Relaxed point defects in Zn3InAl5Se12 (C2)

Each is one defect in a periodic cell, named by the atoms that it adds and removes. Nearby atoms may have rearranged, and its site needn't be the most stable one. Unless it was free, the lattice is the bulk crystal's, which may come from another functional.

One interstitial Al atom (Al16In3Se36Zn9, charge +3), loosely relaxed in r2SCAN+rVV10:
64
Lattice="0 10.8568 0 -10.6281 5.4284 5.3148 5.3154 5.4284 10.6282" pbc="T T T"
Se -1.844 1.243 0.98
Se 0.882 4.086 1.811
Al -3.674 5.281 1.92
Se -5.341 6.78 2.703
Se -5.264 12.206 2.663
Zn -1.046 2.633 2.78
In -0.819 8.285 2.842
Se -2.814 9.694 3.593
Se -2.605 4.218 3.692
Se -8.756 6.669 4.382
Se 0.081 12.106 4.407
Al -4.467 8.133 4.456
Se -8.778 12.167 4.514
Se 0.015 6.639 4.641
Zn -4.352 13.576 4.55
Al -10.614 5.6 5.339
Se 2.649 9.561 5.324
Al -10.615 10.798 5.337
Se -6.243 15.023 5.269
Se -6.114 9.609 5.388
Al -1.775 11.027 5.384
Se -3.532 6.626 6.081
Zn -7.874 8.081 6.11
Zn 0.769 13.618 6.178
Al 0.977 8.172 6.297
Se -3.612 12.132 6.323
Al -7.85 13.659 6.321
Se -0.929 15.09 7.042
Se -0.733 9.658 7.123
Al 3.481 10.912 7.093
Se -9.579 15.126 7.113
Al -5.344 16.228 7.15
Se -7.132 6.735 8.015
Se 1.849 6.734 7.975
In -2.645 8.145 7.995
Se -7.008 12.183 7.954
Se 1.723 12.185 8.035
Zn -2.64 13.628 8.002
Al 0.058 16.229 8.836
Se -4.557 9.658 8.864
Al -8.765 10.913 8.9
Se -4.363 15.087 8.947
Se 4.286 15.13 8.879
Al -6.263 8.171 9.696
Se -1.669 12.126 9.674
Al 2.559 13.661 9.671
Zn -6.061 13.615 9.815
Se -1.753 6.626 9.908
Zn 2.582 8.08 9.884
Se 0.823 9.611 10.603
Al -3.515 11.028 10.603
Se -7.936 9.56 10.668
Se 0.951 15.025 10.721
Zn -0.94 13.58 11.446
Se -5.298 17.496 11.352
Al -0.821 8.132 11.536
Se 3.49 12.166 11.476
Se -5.37 12.104 11.585
Se -2.687 15.076 12.299
Se -2.477 9.692 12.393
In -4.474 19.148 13.15
Zn -4.241 13.484 13.212
Al -1.617 16.137 14.072
Se -6.172 14.939 14.18

One interstitial Al atom (Al16In3Se36Zn9, charge +2, atomic moments summing to 0.6 μB), loosely relaxed in r2SCAN+rVV10:
64
Lattice="0 10.8568 0 -10.6281 5.4284 5.3148 5.3154 5.4284 10.6282" pbc="T T T"
Al 0.012 5.366 0.03
Se -1.829 1.24 0.992
Se 0.864 4.085 1.834
Al -3.652 5.297 1.896
Se -5.328 6.781 2.707
Se -5.279 12.213 2.658
Zn -1.044 2.632 2.787
In -0.817 8.326 2.877
Se -2.89 9.745 3.615
Se -2.608 4.22 3.68
Se 0.059 12.098 4.423
Al -4.477 8.15 4.465
Zn -4.343 13.572 4.537
Se -8.758 12.134 4.563
Se 0.033 6.594 4.688
Al -10.62 5.573 5.326
Se 2.637 9.546 5.326
Se -6.231 15.006 5.263
Se -6.145 9.59 5.403
Al -1.808 11.019 5.388
Se -3.537 6.626 6.078
Zn -7.921 8.076 6.106
Zn 0.775 13.618 6.178
Al 0.973 8.147 6.296
Se -3.623 12.147 6.336
Al -7.843 13.648 6.323
Se -0.741 9.647 7.114
Al 3.482 10.921 7.07
Se -0.92 15.094 7.051
Se -9.524 15.154 7.079
Al -5.351 16.224 7.14
Se -7.133 6.738 7.997
Se 1.847 6.747 7.996
In -2.646 8.137 7.995
Se -7.001 12.182 7.972
Se 1.719 12.184 8.023
Zn -2.64 13.641 7.998
Se -4.553 9.653 8.86
Al -8.765 10.916 8.918
Se -4.368 15.089 8.939
Se 4.221 15.162 8.881
Al 0.068 16.227 8.85
Al -6.257 8.149 9.689
Se -1.663 12.143 9.658
Al 2.557 13.655 9.674
Zn -6.063 13.615 9.816
Se -1.744 6.629 9.909
Zn 2.626 8.085 9.891
Se 0.853 9.602 10.593
Al -3.489 11.021 10.593
Se -7.922 9.543 10.662
Se 0.94 15.009 10.733
Se -5.317 17.466 11.302
Al -0.816 8.155 11.527
Se 3.487 12.153 11.453
Zn -0.946 13.572 11.459
Se -5.349 12.1 11.57
Se -2.681 15.079 12.309
Se -2.423 9.734 12.361
In -4.468 19.162 13.149
Zn -4.244 13.49 13.204
Al -1.63 16.145 14.097
Se -6.155 14.949 14.161
Se -3.456 12.095 14.993

One interstitial In atom (Al15In4Se36Zn9, charge +3), relaxed in r2SCAN+rVV10:
64
Lattice="0 10.8568 0 -10.6281 5.4284 5.3148 5.3154 5.4284 10.6282" pbc="T T T"
Se 0.811 4.194 1.664
Zn -0.915 2.696 2.616
In -0.865 8.087 2.591
Al 1.728 5.239 3.53
Se -2.777 9.623 3.507
Se -2.583 4.215 3.557
Zn -4.412 13.693 4.246
Al -4.377 8.022 4.319
Se 0.11 12.129 4.336
Se -8.86 12.028 4.526
Se 0.018 6.62 4.556
Se -6.261 9.366 5.149
Se 2.622 9.584 5.246
Al -1.629 10.871 5.231
Se -6.247 14.998 5.222
Se -3.52 6.557 6.017
Se -3.354 12.343 6.122
Al -7.962 13.624 6.078
Zn -8.245 7.991 6.231
Al 1.032 8.096 6.2
Zn 0.829 13.547 6.186
In -5.278 10.913 6.991
Se -0.875 15.078 7.002
Se -0.683 9.62 7.068
Al 3.505 10.778 7.14
Se -9.607 15.07 7.05
Al -5.356 16.194 7.095
Se 1.889 6.722 7.922
In -2.484 7.98 7.901
Se -7.133 6.683 7.974
Se 1.727 12.133 7.989
Se -7.2 12.313 8.025
Zn -2.518 13.732 8.141
Se 4.272 15.059 8.825
Al 0.138 16.208 8.802
Se -4.373 15.063 8.899
Se -4.431 9.457 9.013
Se -1.626 12.09 9.653
Al 2.6 13.533 9.699
Al -6.36 8.014 9.758
Zn 2.77 8.15 9.764
Se -1.723 6.552 9.887
Zn -6.031 13.692 9.965
Se 0.858 9.558 10.525
Al 5.286 5.552 10.584
Se -7.892 9.552 10.679
Al -3.438 11.086 10.719
Se 0.993 14.987 10.669
Se 3.577 12.016 11.312
Zn -0.886 13.594 11.445
Se -5.291 17.438 11.353
Al -0.766 8.123 11.467
Se 3.465 6.661 11.552
Se -5.366 12.069 11.588
Se -2.692 14.991 12.293
Se -2.476 9.598 12.374
Al 1.752 10.78 12.373
Se 0.1 17.553 13.189
In -4.451 19.01 13.243
Se -0.034 12.125 13.267
Zn -4.428 13.577 13.314
Al -1.762 16.3 13.973
Se -6.126 15.047 14.228
Se -3.465 12.055 14.967

One interstitial In atom (Al15In4Se36Zn9, charge +1), loosely relaxed in r2SCAN+rVV10:
64
Lattice="0 10.8568 0 -10.6281 5.4284 5.3148 5.3154 5.4284 10.6282" pbc="T T T"
Se -1.818 1.192 0.94
Se 0.832 4.215 1.672
Zn -0.878 2.706 2.599
In -0.863 8.123 2.621
Se -2.578 4.228 3.467
Se -2.786 9.604 3.576
Zn -4.433 13.738 4.194
Al -4.433 7.97 4.329
Se 0.163 12.134 4.284
Se 0.08 6.618 4.527
Se -8.812 12.007 4.534
Se -6.297 9.36 5.07
Al -1.608 10.962 5.249
Se -6.267 14.981 5.257
Se 2.639 4.125 5.414
Se -3.511 6.433 5.942
Se -3.344 12.463 6.048
Zn -8.186 8.05 6.23
Al 1.034 8.125 6.177
Al -7.861 13.495 6.18
Zn 0.758 13.557 6.165
In -4.584 10.312 6.884
Se -0.599 9.672 7.035
Se -9.549 15.015 7.048
Se -0.933 15.06 7.029
Al -5.327 16.184 7.107
Al 3.452 10.719 7.198
In -2.745 8.289 7.672
Se 1.856 6.716 7.907
Se -6.948 12.075 7.923
Se -7.045 6.769 7.981
Se 1.7 12.161 7.992
Zn -2.586 13.696 8.145
Al 0.041 5.428 8.782
Al -8.779 10.711 8.804
Se 4.297 15.07 8.815
Se -4.394 15.062 8.939
Se 4.444 9.622 9.013
Se -4.541 9.42 9.528
Se -1.793 6.748 9.702
Se -1.75 12.045 9.698
Al 2.565 13.603 9.672
Zn 2.729 8.091 9.781
Zn -6.065 13.562 9.819
Al -6.405 8.018 9.905
Se 0.841 9.552 10.473
Se -7.958 14.982 10.55
Se 0.92 15.029 10.637
Al -3.516 11.077 10.919
Se 3.55 12.101 11.297
Al -0.848 8.168 11.408
Zn -0.942 13.599 11.41
Se -5.365 17.36 11.446
Se -5.416 12.184 11.685
Se -2.728 15.046 12.223
Al 1.752 10.785 12.296
Se -2.425 9.627 12.561
Se 0.064 17.593 13.122
Se -0.016 12.128 13.186
Zn -4.44 13.679 13.34
In -4.432 18.982 13.254
Al -1.745 16.284 13.936
Se -3.484 12.11 14.981
Al -5.3 10.948 15.912

One interstitial In atom (Al15In4Se36Zn9, charge +2, atomic moments summing to 0.7 μB), loosely relaxed in r2SCAN+rVV10:
64
Lattice="0 10.8568 0 -10.6281 5.4284 5.3148 5.3154 5.4284 10.6282" pbc="T T T"
Se 0.829 4.198 1.663
Zn -0.886 2.702 2.614
In -0.869 8.091 2.608
Se -2.578 4.224 3.518
Al 1.709 5.27 3.536
Se -2.778 9.622 3.523
Al -4.415 8.032 4.309
Se 0.173 12.114 4.297
Zn -4.392 13.694 4.255
Se -8.831 12.023 4.529
Se -0.035 6.611 4.591
Se -6.291 9.326 5.088
Al -1.607 10.916 5.212
Se -6.249 14.977 5.239
Se 2.62 9.587 5.277
Se -3.541 6.569 6.015
Se -3.247 12.427 6.061
Al -7.981 13.625 6.114
Zn -8.2 8.015 6.208
Al 1.011 8.104 6.203
Zn 0.83 13.538 6.164
In -5.258 10.957 7.03
Se -9.649 15.092 7.018
Se -0.847 15.081 7.021
Se -0.705 9.624 7.057
Al -5.356 16.186 7.1
Al 3.487 10.754 7.183
Se 1.897 6.728 7.915
In -2.51 7.991 7.914
Se -7.11 6.699 7.976
Se 1.715 12.132 7.998
Se -7.33 12.388 8.084
Zn -2.517 13.716 8.107
Se 4.268 15.052 8.794
Al 0.172 16.2 8.814
Se -4.369 15.049 8.897
Se -4.382 9.381 9.134
Se -1.652 12.082 9.657
Al 2.599 13.542 9.692
Al -6.333 8.02 9.774
Zn 2.768 8.148 9.762
Se -1.677 6.555 9.879
Zn -6.057 13.677 9.923
Se 0.848 9.545 10.493
Al 5.25 5.558 10.562
Se -7.901 9.55 10.671
Al -3.432 11.028 10.744
Se 1.002 14.98 10.691
Se 3.58 12.029 11.302
Zn -0.905 13.59 11.433
Se -5.333 17.411 11.39
Al -0.764 8.124 11.486
Se 3.45 6.673 11.557
Se -5.356 12.074 11.566
Se -2.72 15.005 12.228
Al 1.76 10.768 12.332
Se -2.439 9.604 12.451
Se -0.004 12.117 13.229
Se 0.083 17.548 13.205
In -4.432 18.997 13.246
Zn -4.418 13.576 13.284
Al -1.763 16.24 13.96
Se -6.11 15.032 14.255
Se -3.496 12.06 14.969

Se in place of one Zn atom (Al15In3Se37Zn8, charge +2), relaxed in r2SCAN+rVV10:
63
Lattice="0 10.8568 0 -10.6281 5.4284 5.3148 5.3154 5.4284 10.6282" pbc="T T T"
Se -0.883 2.725 2.659
Se -5.379 6.741 2.692
In -0.884 8.14 2.657
Se -2.803 9.637 3.547
Se -2.674 4.282 3.667
Al -4.513 8.13 4.418
Se 0.152 12.019 4.446
Zn -4.436 13.541 4.496
Se 0.007 6.622 4.576
Se -8.833 12.036 4.581
Se 2.581 9.586 5.256
Al -1.815 10.928 5.348
Se -6.271 15.009 5.252
Se -6.132 9.582 5.382
Se -3.562 6.612 6.045
Zn -7.963 8.108 6.131
Al 0.962 8.137 6.218
Al -7.891 13.555 6.211
Se -3.588 12.138 6.262
Zn 0.853 13.627 6.256
Se -9.728 9.7 6.964
Se -0.933 15.051 7.02
Se -0.75 9.622 7.091
Al 3.488 10.787 7.131
Se -9.599 15.068 7.077
Al -5.373 16.207 7.129
Se 1.83 6.725 7.924
Se -7.023 12.167 7.938
Se -7.135 6.737 8.001
In -2.667 8.113 7.988
Se 1.717 12.144 8.018
Zn -2.653 13.602 8.005
Se 4.292 15.049 8.846
Al 0.062 16.217 8.805
Se -4.564 9.642 8.857
Al -8.771 10.85 8.871
Se -4.392 15.056 8.917
Al -6.248 8.132 9.718
Zn 2.695 8.21 9.693
Se -1.691 12.116 9.687
Al 2.582 13.563 9.722
Zn -6.114 13.596 9.796
Se -1.744 6.606 9.888
Se 0.824 9.554 10.584
Al -3.542 11.007 10.625
Se -7.913 9.551 10.669
Se 0.963 15.012 10.682
Se 3.533 12.05 11.369
Se -5.332 17.461 11.364
Se 3.396 6.594 11.489
Al -0.834 8.13 11.539
Zn -0.973 13.6 11.465
Se -5.392 12.11 11.569
Se -2.697 15.061 12.335
Se -2.524 9.637 12.393
Al 1.68 10.847 12.388
Zn -4.433 13.602 13.244
Se 0.054 17.591 13.257
In -4.418 18.965 13.268
Al -1.708 16.202 14.125
Se -6.146 15.054 14.234
Se -3.496 12.139 14.986
Al -5.269 10.929 15.901

Se in place of one Zn atom (Al15In3Se37Zn8, charge +1, atomic moments summing to 0.6 μB), relaxed in r2SCAN+rVV10:
63
Lattice="0 10.8568 0 -10.6281 5.4284 5.3148 5.3154 5.4284 10.6282" pbc="T T T"
Al -3.632 5.378 1.827
Se -0.511 2.419 2.474
In -0.891 8.135 2.658
Se -2.628 4.256 3.635
Se -2.8 9.641 3.563
Al -4.514 8.129 4.403
Zn -4.37 13.622 4.448
Se 0.01 6.627 4.579
Se 0.173 11.946 4.565
Se -8.827 12.059 4.575
Se -6.275 15.018 5.249
Se 2.611 9.553 5.286
Se -6.109 9.597 5.37
Al -1.832 10.949 5.377
Se -3.574 6.608 6.041
Zn -7.973 8.175 6.131
Al 0.951 8.137 6.225
Se -3.626 12.158 6.249
Al -7.889 13.575 6.216
Zn 0.824 13.622 6.269
Se -9.686 9.781 6.923
Se -0.948 15.064 7.025
Se -0.77 9.61 7.112
Al 3.487 10.791 7.143
Se -9.618 15.072 7.063
Al -5.391 16.214 7.124
Se 1.818 6.731 7.934
Se -7.022 12.191 7.949
Se -7.146 6.757 7.99
In -2.685 8.098 7.988
Se 1.714 12.142 8.033
Zn -2.669 13.599 7.987
Se 4.28 15.029 8.828
Al 0.049 16.222 8.809
Se -4.573 9.635 8.867
Al -8.773 10.85 8.853
Se -4.385 15.077 8.912
Al -6.272 8.134 9.724
Zn 2.675 8.226 9.705
Se -1.706 12.126 9.683
Al 2.578 13.554 9.738
Zn -6.095 13.603 9.795
Se -1.759 6.604 9.9
Se 0.813 9.579 10.588
Al -3.543 11.005 10.625
Se -7.936 9.551 10.672
Se 0.938 15.001 10.673
Se 3.513 12.048 11.384
Se -5.339 17.465 11.361
Se 3.343 6.572 11.453
Al -0.823 8.131 11.532
Zn -0.994 13.605 11.473
Se -5.388 12.112 11.571
Se -2.522 9.639 12.384
Se -2.716 15.068 12.354
Se -0.077 12.184 13.308
Zn -4.446 13.596 13.267
Se 0.052 17.606 13.257
In -4.417 18.972 13.263
Al -1.701 16.221 14.126
Se -6.154 15.061 14.247
Se -3.522 12.149 15.014
Al -5.322 10.938 15.893

Se in place of one Al atom (Al14In3Se37Zn9, charge +3), relaxed in r2SCAN+rVV10:
63
Lattice="0 10.8568 0 -10.6281 5.4284 5.3148 5.3154 5.4284 10.6282" pbc="T T T"
Se -1.862 1.171 0.988
Se 0.776 4.163 1.734
Al -3.606 5.306 1.865
Zn -0.954 2.688 2.671
In -0.894 8.175 2.694
Se -2.822 9.663 3.598
Se -2.669 4.126 3.694
Zn -4.558 13.646 4.35
Al -4.547 8.159 4.373
Se 0.021 12.11 4.398
Se 0.031 6.628 4.586
Se -8.942 12.126 4.736
Se -6.273 9.556 5.242
Al -10.623 5.568 5.32
Se -6.316 15.054 5.291
Al -1.704 10.877 5.388
Se -3.594 6.689 6.051
Zn -8.139 8.186 6.106
Al 1.056 8.108 6.207
Zn 0.836 13.475 6.203
Al -7.935 13.639 6.304
Se -3.576 11.968 6.456
Se -0.878 15.026 6.94
Se -0.596 9.621 7.12
Se -9.611 15.146 7.149
Al -5.334 16.245 7.131
Se 1.886 6.65 7.894
In -2.606 8.228 7.919
Se -7.22 6.749 8.021
Se -7.056 12.206 7.965
Se 1.942 12.168 7.968
Zn -2.582 13.669 7.99
Se -4.465 10.127 8.249
Al 0.063 5.353 8.738
Al -8.838 10.828 8.752
Se 4.323 15.071 8.845
Se -4.373 15.046 8.884
Se 4.419 9.498 9.141
Se -1.622 12.132 9.604
Se -6.213 8.19 9.661
Al 2.657 13.571 9.748
Se -1.756 6.631 9.805
Zn 2.655 8.024 9.836
Zn -6.135 13.618 9.786
Al -3.55 11.101 10.444
Se 0.847 9.55 10.593
Se -7.896 9.554 10.635
Se -7.952 15.042 10.627
Se 0.994 15.057 10.659
Zn -0.529 13.333 11.284
Se 3.507 12.057 11.444
Al -0.845 8.147 11.459
Se -5.37 12.105 11.508
Se -4.793 16.94 11.659
Se -2.635 9.607 12.165
Se -3.115 15.285 12.371
Al -6.992 16.041 12.577
Se -0.087 17.577 13.243
Se -0.108 12.124 13.325
In -4.399 18.977 13.346
Zn -4.608 13.494 13.381
Al -1.91 16.367 14.189
Se -3.45 12.076 14.972

Se in place of one Al atom (Al14In3Se37Zn9, charge +1), relaxed in r2SCAN+rVV10:
63
Lattice="0 10.8568 0 -10.6281 5.4284 5.3148 5.3154 5.4284 10.6282" pbc="T T T"
Se -1.819 1.346 0.926
Se 0.831 4.229 1.685
Al -3.59 5.378 1.808
Se -5.259 12.165 2.633
Zn -0.821 2.788 2.74
Se -5.363 6.742 2.684
In -0.848 8.122 2.687
Se -2.784 9.635 3.534
Se -2.621 4.182 3.586
Al -4.489 8.134 4.403
Se 0.07 12.099 4.375
Zn -4.365 13.589 4.478
Se 0.011 6.571 4.59
Se -8.842 12.091 4.583
Se -10.626 5.508 5.314
Se 2.618 9.534 5.279
Al -1.784 10.991 5.311
Se -6.266 15.001 5.264
Se -6.143 9.562 5.356
Se -3.549 6.62 6.044
Al 0.951 8.115 6.205
Zn 0.799 13.568 6.174
Zn -8.007 8.221 6.264
Se -3.609 12.121 6.256
Al -7.854 13.541 6.269
Se -0.929 15.045 7.027
Se -0.748 9.622 7.061
Al 3.486 10.78 7.128
Al -5.351 16.208 7.121
Se -9.413 15.02 7.402
Se 1.805 6.728 7.94
Se -7.112 6.73 8.002
In -2.656 8.128 7.972
Se -6.992 12.104 7.956
Se 1.687 12.104 7.988
Zn -2.655 13.59 7.975
Se 4.099 15.022 8.542
Al -8.795 10.779 8.812
Al 0.045 16.204 8.82
Se -4.561 9.625 8.883
Se -4.381 15.047 8.913
Al -6.258 8.115 9.737
Zn 2.694 8.217 9.683
Se -1.697 12.116 9.686
Al 2.544 13.54 9.678
Zn -6.11 13.574 9.769
Se -1.754 6.621 9.896
Se 0.829 9.565 10.585
Al -3.527 10.994 10.631
Se -7.929 9.529 10.659
Se 0.953 14.998 10.679
Se 3.535 12.09 11.362
Se -5.318 17.429 11.355
Al -0.817 8.133 11.543
Zn -0.949 13.587 11.466
Se -5.381 12.103 11.568
Se -2.527 9.633 12.404
Se -2.691 15.037 12.357
Zn -4.492 13.645 13.206
In -4.464 18.98 13.259
Al -1.721 16.234 14.134
Se -6.146 15.082 14.257
Se -3.492 12.202 15.019

Se in place of one Al atom (Al14In3Se37Zn9, charge +2, atomic moments summing to 0.6 μB), relaxed in r2SCAN+rVV10:
63
Lattice="0 10.8568 0 -10.6281 5.4284 5.3148 5.3154 5.4284 10.6282" pbc="T T T"
Se -1.85 1.201 0.968
Se 0.806 4.18 1.743
Al -3.639 5.351 1.821
Zn -0.953 2.728 2.668
In -0.897 8.16 2.678
Se -2.665 4.193 3.62
Se -2.816 9.658 3.56
Al -4.539 8.171 4.379
Se 0.06 12.119 4.354
Zn -4.391 13.552 4.451
Se 0.036 6.643 4.587
Se -8.907 12.09 4.71
Se -6.271 15.005 5.249
Al -10.623 5.566 5.311
Se -6.233 9.565 5.306
Al -1.751 10.979 5.319
Se -3.605 6.679 6.049
Zn -8.129 8.185 6.1
Al 1.022 8.154 6.21
Zn 0.787 13.49 6.195
Se -3.598 12.104 6.265
Al -7.891 13.606 6.276
Se -0.897 15.042 6.968
Se -0.677 9.656 7.069
Se -9.599 15.104 7.111
Al -5.36 16.208 7.097
Se 1.87 6.696 7.895
In -2.608 8.181 7.943
Zn -2.641 13.632 7.92
Se -7.285 6.646 7.962
Se -7.017 12.182 7.964
Se 1.908 12.168 7.956
Se -4.486 9.867 8.635
Al 0.077 5.363 8.749
Al -8.818 10.842 8.769
Se 4.32 15.06 8.842
Se -4.376 15.057 8.874
Se 4.445 9.534 9.103
Se -1.704 12.141 9.624
Se -6.285 8.095 9.672
Al 2.634 13.568 9.735
Se -1.732 6.618 9.83
Zn 2.67 8.077 9.827
Zn -6.105 13.598 9.788
Se 0.818 9.563 10.567
Al -3.538 11.031 10.598
Se -7.945 15.031 10.617
Se -7.921 9.553 10.674
Se 0.976 15.045 10.654
Zn -0.742 13.483 11.311
Se 3.507 12.058 11.411
Al -0.825 8.134 11.498
Se -5.38 12.113 11.557
Se -4.84 17.008 11.598
Se -2.553 9.617 12.325
Se -2.986 15.213 12.371
Al -6.989 16.084 12.544
Se -0.12 12.192 13.293
Se -0.034 17.576 13.25
In -4.395 18.957 13.342
Zn -4.557 13.528 13.367
Al -1.839 16.332 14.181
Se -3.453 12.081 14.973

Se in place of one In atom (Al15In2Se37Zn9, charge +1), relaxed in r2SCAN+rVV10:
63
Lattice="0 10.8568 0 -10.6281 5.4284 5.3148 5.3154 5.4284 10.6282" pbc="T T T"
Se -1.859 1.265 0.954
Se 0.843 4.195 1.7
Al -3.586 5.329 1.816
Se -5.256 12.151 2.631
Zn -0.882 2.735 2.654
Se -0.878 8.14 2.654
Se -2.611 4.188 3.611
Se -2.774 9.655 3.551
Al -4.51 8.1 4.412
Se 0.094 12.125 4.359
Zn -4.358 13.576 4.462
Se -0.028 6.557 4.643
Se -8.834 12.04 4.561
Se 2.6 9.566 5.268
Al -1.716 11.023 5.345
Se -6.272 14.988 5.267
Se -6.122 9.565 5.359
Se -3.557 6.615 6.062
Al 0.968 8.139 6.239
Zn -8.035 8.161 6.167
Se -3.6 12.098 6.238
Al -7.883 13.522 6.212
Zn 0.82 13.589 6.154
Se -0.909 15.08 6.992
Se -0.743 9.627 7.091
Al 3.472 10.793 7.137
Se -9.623 15.077 7.075
Al -5.377 16.209 7.13
Se 1.843 6.732 7.938
Zn -2.657 13.602 7.948
Se -7.14 6.728 7.993
In -2.672 8.136 7.988
Se -7.062 12.172 7.975
Se 1.706 12.164 7.997
Al -8.807 10.761 8.812
Se 4.289 15.058 8.848
Al 0.08 16.219 8.804
Se -4.581 9.636 8.875
Se -4.378 15.048 8.905
Se 4.451 9.647 8.951
Al -6.281 8.122 9.729
Se -1.704 12.128 9.664
Al 2.582 13.566 9.7
Zn 2.722 8.154 9.788
Zn -6.113 13.596 9.802
Se -1.735 6.611 9.881
Al 5.265 5.595 10.593
Se 0.835 9.568 10.57
Al -3.54 11.012 10.624
Se -7.915 9.567 10.682
Se 0.949 14.988 10.672
Se 3.579 11.985 11.299
Se -5.339 17.466 11.373
Al -0.797 8.123 11.527
Zn -0.968 13.592 11.457
Se -5.372 12.13 11.592
Se -2.705 15.043 12.345
Se -2.502 9.637 12.375
Se -0.012 12.172 13.282
Zn -4.425 13.6 13.313
In -4.41 18.993 13.267
Al -1.704 16.203 14.119
Se -3.479 12.101 15.023

Zn in place of one Se atom (Al15In3Se35Zn10, charge +2), relaxed in r2SCAN+rVV10:
63
Lattice="0 10.8568 0 -10.6281 5.4284 5.3148 5.3154 5.4284 10.6282" pbc="T T T"
Se -1.85 1.238 0.93
Zn -0.905 2.729 2.625
In -0.906 8.126 2.605
Se -2.834 9.597 3.517
Se -2.626 4.191 3.573
Se 0.053 12.107 4.325
Al -4.54 8.095 4.388
Se -0.002 6.616 4.528
Zn -4.344 13.604 4.471
Se -8.814 12.074 4.573
Se -6.226 9.549 5.225
Se 2.551 9.592 5.229
Al -1.783 10.965 5.231
Se 2.684 4.17 5.368
Se -6.079 14.995 5.572
Se -3.556 6.621 6.068
Zn -8.044 8.115 6.147
Zn 0.809 13.571 6.096
Al 0.901 8.121 6.186
Se -3.63 12.057 6.233
Al -7.866 13.592 6.252
Se -0.955 15.075 6.95
Se -9.786 9.585 6.982
Se -0.734 9.684 7.038
Se -9.61 15.061 7.054
Al 3.436 10.748 7.154
Al -5.167 16.22 7.479
Zn -2.261 13.277 7.757
Se 1.803 6.75 7.906
In -2.669 8.223 7.872
Se -7.027 12.1 7.93
Se -7.091 6.72 8.015
Se 1.7 12.172 7.965
Se -4.6 9.646 8.841
Al -8.843 10.742 8.778
Se 4.254 15.067 8.844
Al 0.08 16.185 8.754
Al -6.335 8.177 9.695
Se -1.696 12.079 9.716
Al 2.572 13.542 9.711
Se -1.745 6.662 9.789
Zn 2.718 8.133 9.788
Zn -3.937 15.909 9.802
Zn -6.567 13.244 9.995
Se 0.812 9.555 10.526
Al -3.566 10.96 10.592
Se 0.919 14.995 10.643
Se 3.51 12.024 11.336
Se -5.398 17.515 11.379
Al -0.812 8.153 11.529
Zn -0.914 13.562 11.471
Se -5.355 12.081 11.626
Se -2.785 15.015 12.169
Se -2.528 9.635 12.367
Al 1.694 10.764 12.41
Se 0.03 17.606 13.235
Se -0.078 12.124 13.296
Zn -4.447 13.574 13.338
In -4.424 19.031 13.332
Al -1.769 16.252 14.009
Se -6.167 15.039 14.232
Se -3.451 12.075 14.977
Al -5.321 10.997 15.92

Zn in place of one Se atom (Al15In3Se35Zn10, charge +4), loosely relaxed in r2SCAN+rVV10:
63
Lattice="0 10.8568 0 -10.6281 5.4284 5.3148 5.3154 5.4284 10.6282" pbc="T T T"
Al -0.03 0.115 0.03
Se -1.869 1.231 0.947
Se 0.792 4.197 1.662
Al -3.567 5.324 1.794
Zn -0.901 2.71 2.626
In -0.902 8.094 2.625
Se -2.801 9.656 3.448
Se -2.581 4.197 3.599
Al -6.991 10.851 3.595
Al -4.48 8.176 4.291
Se 0.07 12.094 4.321
Zn -4.247 13.55 4.414
Se -0.015 6.588 4.547
Se -8.872 12.008 4.605
Se 2.537 9.567 5.238
Al -1.777 10.968 5.221
Se -6.259 14.849 5.21
Se -6.137 9.514 5.374
Se -3.553 6.593 5.961
Zn -8.136 8.181 6.129
Zn 0.818 13.55 6.084
Al 0.883 8.095 6.195
Se -3.624 12.064 6.233
Al -7.965 13.553 6.268
Al -5.71 5.809 6.521
Se -0.949 15.067 6.936
Se -0.774 9.644 7.029
Se -9.622 15.059 7.111
Al 3.391 10.669 7.189
Zn -2.187 13.226 7.729
In -2.747 8.227 7.825
Se 1.815 6.74 7.913
Se -7.029 12.11 7.931
Se -7.221 6.68 8.035
Se 1.71 12.164 7.965
Al 0.15 16.104 8.727
Se -4.611 9.676 8.811
Al -8.849 10.741 8.776
Se 4.245 15.075 8.867
Se 4.463 9.612 8.959
Al -6.302 8.199 9.637
Se -1.656 6.721 9.749
Se -1.678 12.057 9.713
Al 2.594 13.512 9.723
Zn 2.718 8.117 9.805
Zn -6.652 13.156 10.06
Se 0.843 9.57 10.54
Al -3.55 10.957 10.602
Se -7.932 9.561 10.66
Se 0.961 14.996 10.661
Zn -3.348 16.48 11.026
Se 3.547 12.008 11.341
Zn -0.793 13.497 11.424
Se -5.447 17.555 11.42
Al -0.752 8.186 11.575
Se -5.356 12.031 11.645
Se -2.522 9.618 12.362
Se -2.619 14.841 12.504
Se 0.064 17.554 13.229
Se -0.042 12.111 13.302
Zn -4.563 13.488 13.406
In -4.407 19.081 13.424
Se -3.469 12.052 15.018
